Relaxed crystal structures

MoSb2Se (P21/c), relaxed in r2SCAN:
{"group": "P2_1/c", "cell": {"a": 6.62, "b": 6.601, "c": 18.634, "beta": 93.78}, "sites": [["Mo", "4e", 0.1717, 0.1241, 0.0052], ["Mo", "4e", 0.172, 0.6256, 0.0054], ["Sb", "4e", 0.3031, 0.0951, 0.2757], ["Sb", "4e", 0.3021, 0.6545, 0.2753], ["Sb", "4e", 0.4263, 0.1248, 0.4266], ["Sb", "4e", 0.4259, 0.6246, 0.4261], ["Se", "4e", 0.0882, 0.1252, 0.5991], ["Se", "4e", 0.0873, 0.625, 0.5993]]}

Mo7Sb8Se14 (P3), relaxed in r2SCAN:
{"group": "P3", "cell": {"a": 8.673, "c": 12.671}, "sites": [["Mo", "1a", 0, 0, 0], ["Mo", "3d", 0.143, 0.4285, -0.0011], ["Mo", "3d", 0.8572, 0.5713, -0.0013], ["Se", "1b", "1/3", "2/3", 0.1307], ["Se", "3d", 0.1911, 0.2387, 0.1311], ["Se", "3d", 0.476, 0.0956, 0.1301], ["Se", "1b", "1/3", "2/3", 0.867], ["Se", "3d", 0.1901, 0.2373, 0.8679], ["Se", "3d", 0.4758, 0.0949, 0.8669], ["Sb", "1a", 0, 0, 0.4389], ["Sb", "3d", 0.5029, -0.0005, 0.4383], ["Sb", "1c", "2/3", "1/3", 0.5595], ["Sb", "3d", 0.1639, 0.3341, 0.5599]]}
